Relaxed structures from a DFT study of interstitial H in amorphous In-Zn oxide (In:Zn = 1:5)

They can include metastable forms and reference structures, such as a clean host or a free molecule. Learned potentials proposed many of the starting structures, and made any amorphous part.

A periodic cell (HIn12O78Zn60, charge +1), relaxed in r2SCAN:
151
Lattice="12.1805 0 0 0 12.1805 0 0 0 12.1805" pbc="T T T"
O 4.88 10.523 0.264
Zn 1.163 11.99 0.259
O 0.894 1.806 0.725
O 9.481 0.863 0.845
Zn 4.982 2.741 0.766
Zn 6.649 10.852 0.842
Zn 9.028 9.024 0.866
Zn 7.565 1.149 1.006
O 8.711 7.095 1.075
O 11.096 3.923 1.236
In 1.22 4.171 1.151
O 1.067 6.287 1.198
O 4.302 0.965 1.274
Zn 2.952 6.7 1.268
Zn 10.718 6.922 1.26
O 11.06 8.959 1.392
In 11.104 1.854 1.458
Zn 7.732 4.503 1.545
O 6.765 2.73 1.62
O 3.325 3.587 1.587
O 4.12 8.203 1.586
O 6.084 5.666 1.72
Zn 0.962 9.049 1.664
Zn 3.681 10.149 1.733
O 1.825 10.837 1.657
O 7.353 9.317 1.871
H 9.524 11.946 1.923
Zn 2.683 1.759 2.045
Zn 7.021 7.343 2.167
O 6.854 12.032 2.535
Zn 4.63 4.707 2.755
O 9.603 11.399 2.77
Zn 5.022 0.245 3.089
O 10.879 6.381 3.1
Zn 10.855 9.879 3.132
O 0.847 4.239 3.218
Zn 10.585 4.424 3.162
O 3.271 5.937 3.29
Zn 0.708 6.294 3.285
O 1.643 8.162 3.296
O 8.583 4.159 3.35
O 10.935 1.917 3.508
Zn 7.094 2.558 3.52
Zn 3.698 7.839 3.522
In 7.831 10.44 3.627
O 3.944 10.813 3.555
Zn 1.909 11.266 3.599
O 1.94 1.109 3.666
O 5.762 3.896 4.139
O 7.43 6.949 4.075
O 0.207 10.379 4.129
Zn 9.687 0.622 4.178
Zn 9.426 7.104 4.151
O 9.408 9.092 4.213
In 0.56 2.643 4.491
Zn 7.24 5.111 4.589
O 4.881 0.961 4.931
O 8.028 1.617 4.921
Zn 2.577 5.173 5.002
O 11.082 4.048 5.2
O 4.545 8.264 5.16
O 0.959 6.354 5.347
In 1.013 8.573 5.261
O 6.74 10.064 5.335
Zn 4.706 10.298 5.277
Zn 6.489 8.013 5.404
O 2.612 3.196 5.587
O 9.994 11.655 5.628
In 2.872 0.953 5.69
In 9.355 3.071 5.68
Zn 4.66 3.476 5.656
O 2.105 11.143 5.795
In 12.103 11.456 5.979
O 0.495 1.333 6.091
O 9.942 6.932 6.068
Zn 9.782 9.032 6.13
Zn 6.384 0.98 6.167
O 4.113 5.341 6.29
O 8.025 4.522 6.392
In 11.625 5.579 6.556
O 11.726 9.271 6.569
Zn 3.813 7.258 6.689
O 2.202 8.33 6.991
O 5.604 2.575 7.135
O 7.096 7.57 7.157
Zn 6.886 10.278 7.333
O 4.731 10.52 7.271
Zn 2.845 10.187 7.368
In 9.334 0.018 7.546
O 9.953 2.16 7.487
Zn 2.34 3.287 7.611
In 8.624 6.228 7.616
O 7.246 0.072 7.655
Zn 11.947 2.183 7.697
O 2.914 1.257 7.773
Zn 7.118 3.514 7.842
O 0.567 4.05 7.751
O 9.097 9.922 7.802
O 11.4 11.718 7.99
Zn 4.8 5.022 8.14
Zn 11.065 9.877 8.339
O 10.604 5.687 8.426
O 4.395 6.903 8.542
Zn 1.043 8.354 8.606
Zn 4.564 1.814 8.672
O 6.708 5.214 8.88
O 1.65 10.357 8.892
O 3.691 3.659 8.978
Zn 2.02 0.159 9.116
In 6.288 7.522 9.125
O 6.643 9.63 9.231
Zn 4.908 10.562 9.296
O 0.563 1.459 9.373
O 7.624 2.549 9.476
Zn 9.578 2.458 9.493
Zn 0.175 4.829 9.517
O 1.294 6.642 9.615
O 8.564 7.336 9.647
O 9.443 0.452 9.723
O 11.535 8.694 9.687
Zn 8.536 9.397 9.661
Zn 11.462 0.071 9.843
O 5.108 0.338 9.84
Zn 7.107 0.612 9.763
Zn 10.535 7.065 9.811
Zn 3.171 7.214 9.98
O 3.902 9.067 10.276
O 10.981 3.405 10.387
Zn 6.933 4.013 10.541
Zn 3.317 4.308 10.772
Zn 2.244 9.977 10.763
Zn 0.513 2.457 10.959
O 2.5 11.947 11.021
O 1.419 4.142 11.19
O 6.229 7.306 11.276
O 9.378 9.829 11.341
O 5.203 3.883 11.421
Zn 8.129 6.663 11.467
Zn 0.773 6.909 11.499
Zn 11.459 9.589 11.528
Zn 9.349 11.794 11.514
O 3.496 6.156 11.616
O 11.01 6.355 11.57
O 11.629 11.562 11.605
Zn 4.328 0.064 11.657
O 7.32 12.12 11.679
Zn 10.22 4.526 11.762
O 8.262 4.696 11.827
Zn 4.945 8.644 11.912
O 1.145 8.825 11.888
Zn 5.351 5.757 12.111

A periodic cell (HIn12O78Zn60, charge +1), relaxed in HSE06:
151
Lattice="12.1805 0 0 0 12.1805 0 0 0 12.1805" pbc="T T T"
O 4.88 10.517 0.265
Zn 1.152 11.987 0.257
O 0.875 1.801 0.73
Zn 4.985 2.743 0.79
Zn 6.642 10.855 0.841
O 9.499 0.851 0.865
Zn 9.034 9.025 0.858
Zn 7.582 1.133 1.034
O 8.717 7.1 1.056
O 11.094 3.913 1.232
In 1.212 4.171 1.156
O 1.065 6.276 1.198
O 4.296 0.966 1.275
Zn 2.947 6.692 1.269
Zn 10.718 6.93 1.258
O 11.055 8.967 1.403
In 11.101 1.861 1.47
Zn 7.717 4.497 1.533
O 6.771 2.717 1.631
O 3.318 3.595 1.592
O 4.098 8.206 1.585
O 6.079 5.671 1.716
Zn 0.952 9.057 1.663
Zn 3.674 10.152 1.73
O 1.818 10.838 1.659
O 7.362 9.317 1.862
H 9.527 11.951 1.943
Zn 2.679 1.765 2.041
Zn 7.047 7.334 2.166
O 6.851 12.015 2.543
Zn 4.633 4.723 2.769
O 9.588 11.407 2.787
Zn 5.02 0.236 3.094
O 10.877 6.372 3.094
Zn 10.852 9.901 3.14
O 0.831 4.219 3.215
Zn 10.584 4.417 3.166
O 8.58 4.173 3.337
O 3.258 5.934 3.298
Zn 0.704 6.286 3.281
O 1.626 8.163 3.304
O 10.944 1.913 3.506
Zn 7.113 2.6 3.533
Zn 3.678 7.838 3.522
In 7.824 10.424 3.611
O 3.944 10.805 3.555
Zn 1.911 11.27 3.602
O 1.949 1.115 3.669
O 7.445 6.952 4.073
O 0.21 10.38 4.139
Zn 9.688 0.628 4.189
O 5.768 3.92 4.156
Zn 9.442 7.116 4.153
O 9.405 9.101 4.209
In 0.56 2.627 4.483
Zn 7.265 5.118 4.596
O 4.882 0.956 4.936
O 8.049 1.647 4.93
Zn 2.564 5.169 5.011
O 11.072 4.036 5.208
O 4.556 8.249 5.152
O 0.943 6.35 5.347
In 0.995 8.563 5.256
O 6.751 10.056 5.321
Zn 4.718 10.278 5.27
Zn 6.5 8.011 5.403
O 2.619 3.187 5.582
O 10.013 11.67 5.642
In 2.882 0.961 5.685
In 9.363 3.072 5.721
Zn 4.662 3.491 5.668
O 2.102 11.172 5.792
In 12.112 11.464 5.981
O 0.488 1.339 6.082
O 9.963 6.94 6.063
Zn 9.792 9.054 6.118
Zn 6.392 0.998 6.167
O 4.078 5.336 6.313
O 8.05 4.531 6.412
In 11.626 5.565 6.545
O 11.732 9.281 6.557
Zn 3.814 7.265 6.689
O 2.192 8.331 6.966
O 5.61 2.584 7.139
O 7.099 7.533 7.152
Zn 2.834 10.187 7.342
Zn 6.877 10.294 7.328
O 4.726 10.509 7.265
O 9.959 2.148 7.496
In 9.344 0.011 7.551
O 7.264 0.072 7.644
Zn 2.345 3.285 7.604
In 8.654 6.249 7.598
Zn 11.955 2.178 7.696
O 0.57 4.05 7.744
O 2.913 1.254 7.764
O 9.103 9.923 7.799
Zn 7.108 3.538 7.856
O 11.406 11.718 7.987
Zn 4.771 5.031 8.162
Zn 11.067 9.877 8.321
O 10.613 5.699 8.402
O 4.399 6.92 8.54
Zn 1.049 8.357 8.599
Zn 4.557 1.811 8.666
O 6.676 5.208 8.898
O 1.663 10.357 8.883
O 3.679 3.655 8.991
Zn 2.015 0.162 9.117
In 6.298 7.5 9.113
O 6.639 9.602 9.21
Zn 4.911 10.543 9.288
O 0.562 1.462 9.381
Zn 9.574 2.452 9.491
O 7.623 2.55 9.478
Zn 0.184 4.83 9.507
O 1.3 6.65 9.615
O 8.57 7.321 9.63
O 9.446 0.448 9.722
O 11.535 8.697 9.671
Zn 8.528 9.384 9.651
Zn 11.458 0.079 9.838
O 5.109 0.33 9.836
Zn 7.104 0.618 9.772
Zn 10.543 7.066 9.803
Zn 3.182 7.213 9.986
O 3.892 9.068 10.284
O 10.977 3.411 10.38
Zn 6.926 4.003 10.546
Zn 3.316 4.295 10.793
Zn 2.239 9.981 10.758
Zn 0.502 2.466 10.963
O 2.492 11.947 11.024
O 1.417 4.138 11.208
O 6.227 7.302 11.261
O 9.371 9.827 11.331
O 5.203 3.876 11.437
Zn 8.121 6.654 11.456
Zn 0.772 6.913 11.499
Zn 11.454 9.59 11.516
Zn 9.353 11.796 11.516
O 3.497 6.153 11.62
O 11.011 6.357 11.563
O 11.626 11.556 11.593
Zn 4.319 0.052 11.656
O 7.329 12.127 11.69
Zn 10.225 4.529 11.758
O 8.263 4.692 11.822
Zn 4.931 8.635 11.913
O 1.136 8.828 11.886
Zn 5.351 5.756 12.105

A periodic cell (HIn12O78Zn60, charge +1), relaxed in r2SCAN:
151
Lattice="12.1805 0 0 0 12.1805 0 0 0 12.1805" pbc="T T T"
O 4.901 10.514 0.21
Zn 1.151 11.988 0.254
O 9.474 1.423 0.371
O 0.904 1.778 0.768
Zn 5.005 2.705 0.777
Zn 8.992 9.13 0.921
Zn 6.638 10.875 0.882
Zn 7.719 1.107 1.112
O 8.684 7.176 1.067
In 1.249 4.149 1.223
Zn 10.653 6.964 1.246
O 4.276 0.942 1.295
O 11.202 3.893 1.342
O 1.11 6.262 1.258
Zn 3.002 6.67 1.333
O 11.049 8.967 1.402
In 11.079 1.758 1.477
Zn 7.726 4.455 1.515
O 6.763 2.696 1.631
O 3.37 3.573 1.623
O 4.145 8.207 1.588
Zn 3.638 10.14 1.631
O 1.799 10.822 1.632
O 6.116 5.651 1.696
Zn 0.91 9.055 1.686
O 7.293 9.329 1.923
Zn 2.667 1.743 2.052
Zn 7 7.355 2.173
O 9.497 11.457 2.603
O 6.804 12.079 2.567
Zn 4.695 4.699 2.746
Zn 4.962 0.173 3.085
O 10.816 6.362 3.077
Zn 10.769 10.057 3.074
Zn 10.506 4.41 3.161
O 8.548 4.145 3.327
O 3.428 6.013 3.303
Zn 0.608 6.367 3.261
O 1.655 8.179 3.3
O 1.074 4.273 3.353
O 10.942 1.88 3.519
Zn 7.097 2.555 3.521
O 3.9 10.704 3.479
Zn 3.719 7.955 3.554
In 7.855 10.503 3.63
Zn 1.903 11.231 3.58
O 1.946 1.076 3.68
Zn 9.61 0.558 4.039
O 7.392 6.947 4.089
Zn 9.392 7.154 4.126
O 0.165 10.399 4.082
O 5.763 3.894 4.194
O 9.399 9.12 4.227
In 0.544 2.604 4.476
Zn 7.29 5.1 4.604
Zn 2.462 5.097 4.743
O 8.012 1.621 4.932
O 4.854 0.537 5.062
O 11.075 4.034 5.156
Zn 4.74 10.437 5.239
O 0.91 6.382 5.299
O 4.507 8.337 5.264
In 0.998 8.6 5.25
Zn 6.462 8.046 5.405
O 6.734 10.087 5.373
O 2.674 3.105 5.584
O 9.99 11.763 5.621
In 2.816 0.934 5.745
In 9.396 2.998 5.718
Zn 4.645 3.553 5.699
O 2.069 11.054 5.766
In 12.067 11.469 5.934
O 9.908 6.928 6.046
O 0.566 1.326 6.119
Zn 9.786 9.019 6.13
Zn 6.407 0.981 6.16
O 8.059 4.48 6.397
O 3.785 5.261 6.452
In 11.583 5.603 6.51
O 11.704 9.299 6.539
Zn 3.741 7.22 6.702
O 2.13 8.267 7.035
O 5.598 2.579 7.115
O 7.081 7.541 7.149
Zn 7.08 10.278 7.333
Zn 2.442 3.958 7.413
Zn 2.681 10.123 7.381
O 4.599 10.653 7.403
O 10.05 2.183 7.532
H 4.342 11.613 7.484
In 9.375 0.057 7.564
In 8.617 6.21 7.614
O 7.273 0.078 7.659
Zn 12.068 2.222 7.724
O 0.572 4.134 7.715
O 3.218 0.713 7.783
Zn 7.149 3.465 7.843
O 9.124 9.924 7.804
O 11.438 11.717 7.982
Zn 4.87 5.013 8.258
Zn 11.139 9.878 8.34
O 10.586 5.697 8.409
O 4.415 6.89 8.549
Zn 4.517 1.83 8.674
Zn 1.016 8.273 8.69
O 3.649 3.64 8.948
O 6.745 5.184 8.888
O 1.578 10.265 8.964
In 6.312 7.534 9.127
Zn 2.034 0.087 9.164
O 6.673 9.639 9.188
O 0.637 1.446 9.387
O 7.673 2.539 9.479
Zn 0.133 4.831 9.524
Zn 4.99 10.554 9.518
Zn 9.629 2.433 9.568
O 9.458 0.426 9.716
O 1.308 6.581 9.67
O 8.553 7.35 9.651
O 11.481 8.658 9.699
Zn 8.582 9.417 9.693
Zn 11.475 0.078 9.838
Zn 7.166 0.615 9.842
O 5.168 0.363 9.897
Zn 10.508 7.017 9.854
Zn 3.197 7.175 10.014
O 3.922 9.031 10.304
O 11.048 3.433 10.389
Zn 6.991 3.978 10.571
Zn 3.322 4.262 10.797
Zn 2.25 9.922 10.809
Zn 0.557 2.445 10.985
O 2.519 11.893 11.049
O 1.458 4.113 11.264
O 6.232 7.279 11.261
O 5.223 3.839 11.401
O 9.383 9.875 11.373
Zn 8.139 6.669 11.48
Zn 11.439 9.58 11.541
O 3.511 6.124 11.647
O 11.018 6.304 11.602
Zn 0.782 6.856 11.563
O 11.612 11.573 11.614
Zn 9.406 11.864 11.607
Zn 4.336 0.092 11.68
O 7.368 12.096 11.743
O 8.313 4.704 11.833
Zn 10.274 4.44 11.861
O 1.119 8.786 11.904
Zn 4.971 8.601 11.954
Zn 5.367 5.719 12.096

A periodic cell (HIn12O78Zn60, charge +1), relaxed in HSE06:
151
Lattice="12.1805 0 0 0 12.1805 0 0 0 12.1805" pbc="T T T"
O 4.897 10.507 0.217
Zn 1.145 11.984 0.255
O 9.488 1.401 0.399
O 0.895 1.774 0.769
Zn 5.008 2.709 0.799
Zn 8.997 9.127 0.915
Zn 6.628 10.877 0.888
Zn 7.726 1.093 1.127
O 8.689 7.177 1.054
In 1.25 4.155 1.229
Zn 10.655 6.971 1.247
O 4.271 0.945 1.292
O 11.207 3.9 1.335
O 1.108 6.256 1.26
Zn 2.997 6.67 1.332
O 11.044 8.972 1.413
In 11.087 1.784 1.472
Zn 7.712 4.45 1.507
O 6.771 2.685 1.643
O 3.366 3.581 1.633
O 4.129 8.207 1.59
Zn 3.639 10.141 1.645
O 1.798 10.822 1.636
O 6.111 5.655 1.692
Zn 0.902 9.064 1.685
O 7.301 9.325 1.916
Zn 2.665 1.749 2.046
Zn 7.023 7.346 2.176
O 9.476 11.448 2.634
O 6.798 12.059 2.574
Zn 4.698 4.716 2.761
Zn 4.961 0.172 3.09
O 10.817 6.356 3.075
Zn 10.761 10.062 3.09
Zn 10.507 4.407 3.165
O 8.548 4.163 3.317
O 3.408 6.007 3.309
Zn 0.608 6.362 3.259
O 1.64 8.181 3.311
O 1.059 4.252 3.354
O 10.955 1.878 3.502
Zn 7.112 2.594 3.534
O 3.899 10.705 3.489
Zn 3.701 7.946 3.558
In 7.846 10.485 3.619
Zn 1.9 11.235 3.584
O 1.955 1.083 3.683
Zn 9.62 0.566 4.044
O 7.402 6.947 4.091
Zn 9.403 7.158 4.13
O 0.163 10.397 4.093
O 5.768 3.915 4.209
O 9.392 9.119 4.234
In 0.541 2.584 4.464
Zn 7.308 5.104 4.614
Zn 2.448 5.08 4.748
O 8.032 1.647 4.936
O 4.853 0.558 5.062
O 11.064 4.017 5.163
In 0.978 8.589 5.247
Zn 4.748 10.424 5.238
O 0.895 6.376 5.3
O 4.516 8.324 5.258
Zn 6.469 8.042 5.41
O 6.741 10.081 5.365
O 2.684 3.1 5.587
O 10.013 11.79 5.633
In 2.82 0.937 5.742
In 9.4 2.997 5.749
Zn 4.648 3.552 5.707
O 2.059 11.08 5.765
In 12.074 11.474 5.935
O 9.924 6.924 6.046
O 0.566 1.332 6.108
Zn 9.797 9.02 6.127
Zn 6.412 0.989 6.159
O 8.082 4.485 6.415
O 3.777 5.257 6.46
In 11.582 5.585 6.497
O 11.71 9.303 6.532
Zn 3.736 7.219 6.7
O 2.12 8.269 7.011
O 5.608 2.586 7.122
O 7.089 7.508 7.147
Zn 7.099 10.288 7.326
Zn 2.445 3.949 7.416
Zn 2.662 10.124 7.361
O 4.579 10.66 7.393
O 10.055 2.178 7.54
H 4.315 11.613 7.475
O 7.296 0.078 7.644
In 9.387 0.058 7.567
In 8.639 6.219 7.605
Zn 12.077 2.216 7.721
O 0.572 4.134 7.706
O 3.213 0.717 7.776
O 9.129 9.924 7.801
Zn 7.145 3.48 7.857
O 11.444 11.721 7.979
Zn 4.851 5.019 8.265
Zn 11.137 9.884 8.325
O 10.597 5.71 8.39
O 4.421 6.901 8.545
Zn 4.516 1.824 8.667
Zn 1.016 8.273 8.681
O 6.726 5.178 8.899
O 3.645 3.638 8.958
O 1.58 10.264 8.955
In 6.319 7.515 9.116
Zn 2.032 0.089 9.162
O 6.668 9.615 9.163
O 0.636 1.448 9.394
O 7.674 2.54 9.486
Zn 0.125 4.838 9.505
Zn 4.993 10.541 9.495
Zn 9.628 2.431 9.566
O 8.555 7.336 9.64
O 9.464 0.426 9.712
O 1.313 6.588 9.667
O 11.48 8.664 9.683
Zn 8.571 9.404 9.686
Zn 11.475 0.087 9.836
Zn 10.511 7.027 9.846
O 5.169 0.352 9.895
Zn 7.164 0.622 9.859
Zn 3.208 7.176 10.014
O 3.913 9.035 10.305
O 11.047 3.442 10.384
Zn 6.986 3.972 10.575
Zn 3.326 4.257 10.813
Zn 2.244 9.925 10.802
Zn 0.558 2.461 10.983
O 2.511 11.891 11.048
O 6.228 7.279 11.246
O 1.464 4.112 11.286
O 5.225 3.838 11.417
O 9.377 9.868 11.364
Zn 8.129 6.661 11.475
Zn 11.435 9.579 11.533
O 3.512 6.129 11.648
O 11.019 6.314 11.594
Zn 0.783 6.859 11.56
O 11.614 11.564 11.602
Zn 9.411 11.86 11.603
Zn 4.326 0.075 11.679
O 8.314 4.702 11.831
O 7.376 12.094 11.752
Zn 10.281 4.455 11.853
O 1.113 8.787 11.902
Zn 4.954 8.596 11.951
Zn 5.365 5.722 12.092

A periodic cell (HIn12O78Zn60, charge +1), relaxed in r2SCAN:
151
Lattice="12.1805 0 0 0 12.1805 0 0 0 12.1805" pbc="T T T"
O 4.887 10.514 0.244
Zn 1.167 11.98 0.27
O 9.475 1.42 0.379
O 0.906 1.776 0.76
Zn 5.004 2.709 0.764
Zn 8.992 9.145 0.922
Zn 6.628 10.891 0.9
Zn 7.722 1.116 1.125
O 8.693 7.192 1.067
In 1.25 4.158 1.214
O 1.106 6.274 1.249
Zn 10.663 6.974 1.246
O 4.279 0.952 1.295
O 11.201 3.896 1.333
Zn 2.998 6.681 1.309
O 11.059 8.977 1.402
In 11.085 1.763 1.476
Zn 7.728 4.459 1.522
O 6.759 2.703 1.632
O 3.367 3.572 1.61
O 4.14 8.219 1.612
O 6.118 5.661 1.69
Zn 0.928 9.058 1.691
Zn 3.686 10.163 1.723
O 1.832 10.822 1.658
O 7.289 9.335 1.925
Zn 2.666 1.746 2.052
Zn 7.009 7.359 2.17
O 9.494 11.452 2.605
O 6.806 12.09 2.582
Zn 4.701 4.692 2.732
Zn 4.987 0.285 3.134
O 10.827 6.37 3.076
Zn 10.765 10.055 3.079
Zn 10.51 4.418 3.154
O 8.555 4.153 3.328
O 1.056 4.274 3.337
O 3.398 5.974 3.272
Zn 0.621 6.354 3.262
O 1.662 8.178 3.31
O 10.928 1.889 3.519
Zn 7.078 2.567 3.529
Zn 3.704 7.879 3.554
In 7.85 10.502 3.634
O 3.939 10.817 3.558
Zn 1.885 11.249 3.596
O 1.913 1.086 3.669
Zn 9.601 0.561 4.036
O 7.41 6.944 4.081
Zn 9.406 7.153 4.129
O 0.159 10.387 4.094
O 5.768 3.927 4.19
O 9.396 9.121 4.237
In 0.532 2.612 4.478
Zn 7.293 5.103 4.613
Zn 2.473 5.067 4.746
O 8.015 1.634 4.929
O 4.842 0.997 4.981
O 11.082 4.042 5.159
O 4.515 8.253 5.249
Zn 4.708 10.271 5.242
O 0.92 6.376 5.306
In 0.982 8.587 5.254
Zn 6.486 8.014 5.407
O 6.711 10.072 5.363
O 2.613 3.117 5.577
Zn 4.628 3.384 5.626
O 9.981 11.764 5.619
In 2.792 0.943 5.735
In 9.404 3.003 5.706
O 2.064 11.067 5.763
In 12.055 11.466 5.942
O 0.549 1.321 6.122
O 9.918 6.929 6.05
Zn 9.785 9.014 6.138
Zn 6.402 1.031 6.167
O 8.076 4.486 6.399
O 3.801 5.224 6.431
In 11.591 5.602 6.52
O 11.705 9.296 6.557
Zn 3.71 7.168 6.708
O 2.138 8.274 7.028
O 5.605 2.628 7.17
O 7.093 7.54 7.153
Zn 7.072 10.285 7.319
O 4.6 10.653 7.321
Zn 2.448 3.977 7.41
Zn 2.671 10.135 7.377
H 4.337 11.613 7.427
O 10.046 2.188 7.532
O 7.258 0.087 7.631
In 9.364 0.066 7.562
In 8.627 6.211 7.624
Zn 12.067 2.23 7.727
O 0.574 4.138 7.727
O 3.238 0.699 7.767
O 9.111 9.931 7.804
Zn 7.189 3.472 7.854
O 11.425 11.716 7.988
Zn 4.897 4.972 8.202
O 10.592 5.707 8.419
Zn 11.112 9.881 8.351
O 4.419 6.854 8.544
Zn 4.514 1.835 8.681
Zn 1.014 8.29 8.686
O 6.764 5.194 8.889
O 3.641 3.64 8.95
O 1.59 10.274 8.965
In 6.304 7.526 9.126
Zn 2.046 0.098 9.163
O 6.658 9.639 9.168
O 0.642 1.444 9.384
O 7.681 2.543 9.496
Zn 0.143 4.835 9.537
Zn 4.99 10.561 9.509
Zn 9.635 2.432 9.575
O 9.449 0.425 9.716
O 1.312 6.598 9.665
O 8.552 7.364 9.659
O 11.484 8.67 9.709
Zn 8.562 9.426 9.697
Zn 11.477 0.079 9.842
O 5.164 0.352 9.896
Zn 7.161 0.63 9.862
Zn 10.507 7.03 9.859
Zn 3.203 7.176 9.999
O 3.932 9.037 10.293
O 11.051 3.43 10.394
Zn 6.995 3.992 10.572
Zn 3.325 4.274 10.786
Zn 2.261 9.927 10.812
Zn 0.563 2.443 10.985
O 2.523 11.897 11.05
O 1.456 4.121 11.253
O 6.23 7.296 11.264
O 5.225 3.85 11.396
O 9.378 9.887 11.372
Zn 8.138 6.682 11.485
Zn 11.441 9.592 11.549
O 3.517 6.139 11.64
O 11.021 6.31 11.601
Zn 0.781 6.875 11.556
O 11.625 11.58 11.62
Zn 9.4 11.87 11.611
Zn 4.337 0.086 11.691
O 8.313 4.717 11.839
O 7.357 12.106 11.754
Zn 10.272 4.447 11.857
O 1.129 8.8 11.909
Zn 4.962 8.612 11.964
Zn 5.373 5.727 12.09

A periodic cell (HIn12O78Zn60, charge +1), relaxed in HSE06:
151
Lattice="12.1805 0 0 0 12.1805 0 0 0 12.1805" pbc="T T T"
O 4.888 10.509 0.249
Zn 1.158 11.978 0.269
O 9.489 1.399 0.406
O 0.896 1.774 0.761
Zn 5.007 2.713 0.787
Zn 8.997 9.14 0.918
Zn 6.619 10.893 0.91
Zn 7.73 1.102 1.142
O 8.698 7.191 1.055
In 1.251 4.165 1.22
O 1.104 6.269 1.25
Zn 10.665 6.98 1.247
O 4.275 0.955 1.292
O 11.207 3.905 1.327
Zn 2.992 6.68 1.309
O 11.055 8.981 1.412
In 11.092 1.792 1.471
Zn 7.714 4.455 1.513
O 6.767 2.693 1.644
O 3.362 3.582 1.618
O 4.122 8.221 1.613
O 6.112 5.666 1.688
Zn 0.919 9.067 1.689
Zn 3.682 10.164 1.727
O 1.827 10.823 1.661
O 7.299 9.331 1.92
Zn 2.664 1.754 2.045
Zn 7.032 7.35 2.174
O 9.473 11.442 2.634
O 6.798 12.072 2.595
Zn 4.703 4.712 2.748
Zn 4.982 0.277 3.139
O 10.828 6.363 3.075
Zn 10.758 10.059 3.093
Zn 10.511 4.413 3.159
O 8.554 4.168 3.318
O 1.042 4.256 3.338
O 3.378 5.972 3.28
Zn 0.62 6.349 3.261
O 1.646 8.18 3.32
O 10.941 1.889 3.502
Zn 7.094 2.603 3.54
Zn 3.685 7.876 3.557
In 7.843 10.485 3.625
O 3.937 10.809 3.564
Zn 1.883 11.254 3.598
O 1.922 1.093 3.671
Zn 9.612 0.569 4.039
O 7.42 6.942 4.084
Zn 9.416 7.156 4.134
O 0.157 10.387 4.103
O 5.771 3.943 4.204
O 9.39 9.12 4.242
In 0.53 2.596 4.467
Zn 7.31 5.104 4.623
Zn 2.46 5.058 4.753
O 8.036 1.659 4.932
O 4.84 1.001 4.985
O 11.072 4.025 5.167
O 4.523 8.243 5.244
In 0.963 8.577 5.25
Zn 4.717 10.257 5.242
O 0.902 6.373 5.308
Zn 6.493 8.009 5.412
O 6.719 10.063 5.356
O 2.621 3.113 5.58
Zn 4.631 3.383 5.633
O 10.002 11.79 5.631
In 2.794 0.95 5.731
In 9.408 3.001 5.74
O 2.053 11.096 5.76
In 12.06 11.473 5.941
O 0.548 1.328 6.109
O 9.932 6.927 6.053
Zn 9.795 9.016 6.134
Zn 6.411 1.039 6.161
O 8.097 4.489 6.418
O 3.787 5.223 6.441
In 11.588 5.586 6.509
O 11.711 9.303 6.548
Zn 3.708 7.172 6.706
O 2.129 8.278 7.004
O 5.614 2.628 7.172
O 7.101 7.511 7.152
Zn 7.092 10.294 7.312
O 4.58 10.662 7.316
Zn 2.449 3.969 7.414
Zn 2.651 10.138 7.356
H 4.308 11.614 7.42
O 10.05 2.183 7.541
O 7.282 0.085 7.611
In 9.377 0.067 7.565
In 8.646 6.219 7.616
Zn 12.075 2.224 7.723
O 0.572 4.139 7.718
O 3.233 0.701 7.759
O 9.118 9.931 7.8
Zn 7.18 3.487 7.867
O 11.431 11.721 7.983
Zn 4.877 4.981 8.212
Zn 11.114 9.887 8.335
O 10.6 5.715 8.401
O 4.426 6.869 8.54
Zn 4.514 1.828 8.671
Zn 1.016 8.29 8.678
O 6.744 5.188 8.899
O 3.638 3.636 8.96
O 1.591 10.273 8.955
In 6.314 7.508 9.116
O 6.656 9.616 9.145
Zn 2.043 0.099 9.162
O 0.64 1.447 9.39
O 7.681 2.542 9.502
Zn 0.137 4.839 9.52
Zn 4.994 10.549 9.484
Zn 9.633 2.428 9.573
O 8.556 7.35 9.647
O 9.454 0.422 9.714
O 1.317 6.605 9.662
O 11.483 8.675 9.691
Zn 8.556 9.412 9.689
Zn 11.476 0.087 9.839
Zn 10.512 7.038 9.849
O 5.168 0.343 9.894
Zn 7.16 0.637 9.885
Zn 3.215 7.177 10
O 3.924 9.042 10.295
O 11.05 3.437 10.389
Zn 6.991 3.986 10.577
Zn 3.328 4.268 10.802
Zn 2.255 9.93 10.803
Zn 0.564 2.457 10.984
O 2.515 11.896 11.049
O 6.227 7.295 11.25
O 1.461 4.121 11.273
O 5.228 3.848 11.412
O 9.373 9.878 11.364
Zn 8.13 6.674 11.48
Zn 11.437 9.589 11.54
O 3.517 6.141 11.641
O 11.022 6.321 11.592
Zn 0.781 6.877 11.553
O 11.624 11.571 11.608
Zn 9.407 11.865 11.61
Zn 4.327 0.07 11.691
Zn 10.28 4.462 11.848
O 8.315 4.714 11.836
O 7.368 12.103 11.767
O 1.122 8.802 11.906
Zn 4.947 8.609 11.961
Zn 5.371 5.73 12.086
